Relaxed crystal structures

Ca8Mg7Ni2 (I4/mmm), relaxed in r2SCAN:
{"group": "I4/mmm", "cell": {"a": 7.942, "c": 15.566}, "sites": [["Ca", "16m", 0.2406, 0.2406, 0.1211], ["Mg", "2b", 0, 0, 0.5], ["Mg", "4c", 0, 0.5, 0], ["Mg", "4d", 0, 0.5, 0.25], ["Mg", "4e", 0, 0, 0.2476], ["Ni", "4e", 0, 0, 0.074]]}

Ca2MgNi2 (P4/mbm), relaxed in r2SCAN:
{"group": "P4/mbm", "cell": {"a": 7.101, "c": 4.202}, "sites": [["Ca", "4h", 0.1744, 0.6744, 0.5], ["Ni", "4g", 0.3856, 0.8856, 0], ["Mg", "2a", 0, 0, 0]]}

La12Mg3Ni2 (I4/mmm), relaxed in r2SCAN:
{"group": "I4/mmm", "cell": {"a": 10.025, "c": 10.858}, "sites": [["La", "8h", 0.3122, 0.3122, 0], ["La", "16n", 0, 0.2494, 0.2047], ["Mg", "2a", 0, 0, 0], ["Mg", "4c", 0, 0.5, 0], ["Ni", "4e", 0, 0, 0.3633]]}

Mg3Ni2In12 (I4/mmm), relaxed in r2SCAN:
{"group": "I4/mmm", "cell": {"a": 9.273, "c": 8.957}, "sites": [["In", "8h", 0.3213, 0.3213, 0], ["In", "16n", 0, 0.2635, 0.2119], ["Mg", "2a", 0, 0, 0], ["Mg", "4c", 0, 0.5, 0], ["Ni", "4e", 0, 0, 0.316]]}

Mg15Ni2 (I4/mmm), relaxed in r2SCAN:
{"group": "I4/mmm", "cell": {"a": 8.97, "c": 8.776}, "sites": [["Mg", "8h", 0.308, 0.308, 0], ["Mg", "16n", 0, 0.2522, 0.2178], ["Mg", "2a", 0, 0, 0], ["Mg", "4c", 0, 0.5, 0], ["Ni", "4e", 0, 0, 0.3605]]}

Mg12Ni2Cd3 (I4/mmm), relaxed in r2SCAN:
{"group": "I4/mmm", "cell": {"a": 8.971, "c": 8.541}, "sites": [["Mg", "8h", 0.3129, 0.3129, 0], ["Mg", "16n", 0, 0.2543, 0.2086], ["Cd", "2a", 0, 0, 0], ["Cd", "4c", 0, 0.5, 0], ["Ni", "4e", 0, 0, 0.3541]]}
